Relaxed structures: I4/mmm Ba2SnO4(001) on I4mm Pb2ZrTiO6(110) [perovskite (100)]

2 cells of Ba2SnO4(001) on 1 of Pb2ZrTiO6(110), with [110] along [1-11]; the film is strained by +0.0% and −3.0% in the plane and +1.3% along its normal. The learned potential PET-MAD placed the film on the substrate, for up to three pairs of terminations. DFT then relaxed up to 6 Å on each side of the interface, with the rest of the substrate held and the rest of the film rigid, and the same atoms of each slab alone.

The interface (12 Ba, 54 O, 10 Pb, 6 Sn, 5 Ti and 5 Zr atoms), relaxed in r2SCAN+rVV10:
92
Lattice="5.7721 0 0 -0.1768 5.7694 0 0 0 51.2" pbc="T T F"
Pb 1.294 1.429 6.783
O 4.803 1.557 6.756
O 1.717 3.702 6.886
Pb 4.093 3.868 6.858
O -0.027 5.159 8.65
Ti 1.471 4.09 8.709
O 2.817 5.53 8.672
Zr 4.496 1.132 8.75
O 3.432 2.859 8.808
O 0.627 2.264 8.851
O 1.743 3.917 10.718
O 4.72 1.108 10.84
Pb 4.185 4.1 10.812
Pb 1.432 1.331 10.867
Ti 4.495 1.239 12.797
O 0.276 2.449 12.797
O 3.178 2.515 12.797
Zr 1.508 4.136 12.797
O 3.156 5.418 12.797
O 0.105 5.496 12.797
O 4.691 1.049 14.747
Pb 1.448 1.395 14.806
Pb 4.246 4.279 14.806
O 1.716 3.934 14.865
Zr 4.482 1.251 16.815
O 0.358 2.534 16.815
O 3.08 2.611 16.815
Ti 1.52 4.124 16.815
O 3.074 5.334 16.815
O 0.204 5.4 16.815
Pb 1.448 1.395 18.825
O 1.716 3.934 18.766
Pb 4.246 4.279 18.825
O 4.691 1.049 18.884
Ti 4.497 1.242 20.827
O 0.288 2.437 20.83
O 3.191 2.516 20.834
Zr 1.504 4.141 20.837
O 3.153 5.418 20.83
O 0.095 5.479 20.832
O 4.685 1.046 22.768
Pb 1.474 1.43 22.839
Pb 4.233 4.278 22.818
O 1.735 3.91 22.903
Zr 4.524 1.213 24.83
O 0.329 2.571 24.83
O 3.04 5.356 24.831
O 3.087 2.591 24.9
Ti 1.544 4.106 24.891
O 0.209 5.399 24.867
O 4.604 1.132 26.916
Ba 1.684 1.175 26.878
O 1.606 4.042 26.858
Ba 4.475 4.051 26.875
O 0.213 2.597 28.939
O 3.094 2.598 28.945
O 3.007 5.478 28.941
Sn 4.583 1.154 28.983
Sn 1.606 4.041 28.97
O 0.124 5.479 28.967
Ba 1.697 1.157 30.922
Ba 4.493 4.038 30.922
O 4.579 1.159 31.049
O 1.612 4.034 31.046
O 1.696 1.153 33.579
O 4.494 4.038 33.579
Ba 4.583 1.155 33.689
Ba 1.608 4.04 33.689
Sn 1.696 1.155 35.67
O 0.208 2.597 35.67
O 3.097 2.596 35.67
Sn 4.494 4.039 35.67
O 0.122 5.481 35.67
O 3.005 5.482 35.67
Ba 4.583 1.155 37.65
Ba 1.609 4.04 37.65
O 1.696 1.154 37.762
O 4.494 4.038 37.762
O 4.583 1.156 40.294
O 1.609 4.041 40.294
Ba 1.695 1.156 40.406
Ba 4.492 4.04 40.406
Sn 4.583 1.155 42.383
O 0.211 2.598 42.376
O 3.095 2.598 42.386
Sn 1.609 4.04 42.383
O 0.12 5.482 42.386
O 3.008 5.482 42.376
Ba 1.7 1.156 44.361
O 4.583 1.154 44.439
O 1.609 4.038 44.439
Ba 4.498 4.041 44.361

The strained slab of I4/mmm Ba2SnO4(001) alone (12 Ba, 24 O and 6 Sn atoms), relaxed in r2SCAN+rVV10:
42
Lattice="5.7721 0 0 -0.1768 5.7694 0 0 0 30.72" pbc="T T F"
O 4.581 1.159 6.586
O 1.607 4.043 6.586
Ba 1.695 1.16 6.679
Ba 4.493 4.045 6.679
Sn 4.581 1.16 8.643
O 3.094 2.602 8.641
Sn 1.607 4.044 8.643
O 0.119 5.486 8.641
O 0.208 2.602 8.651
O 3.006 5.486 8.651
Ba 1.695 1.16 10.628
Ba 4.492 4.045 10.628
O 4.581 1.159 10.732
O 1.606 4.044 10.732
O 1.694 1.158 13.271
O 4.491 4.042 13.271
Ba 4.581 1.16 13.381
Ba 1.606 4.045 13.381
Sn 1.694 1.159 15.362
O 0.206 2.602 15.362
O 3.095 2.601 15.362
Sn 4.492 4.044 15.362
O 0.12 5.486 15.362
O 3.003 5.486 15.362
Ba 4.581 1.16 17.342
Ba 1.607 4.045 17.342
O 1.694 1.158 17.454
O 4.492 4.043 17.454
O 4.581 1.161 19.986
O 1.607 4.045 19.986
Ba 1.692 1.16 20.098
Ba 4.49 4.045 20.098
Sn 4.581 1.16 22.075
O 0.209 2.602 22.068
O 3.093 2.602 22.078
Sn 1.607 4.045 22.075
O 0.118 5.487 22.078
O 3.006 5.487 22.068
Ba 1.698 1.161 24.052
O 4.581 1.158 24.131
O 1.607 4.043 24.131
Ba 4.496 4.045 24.052
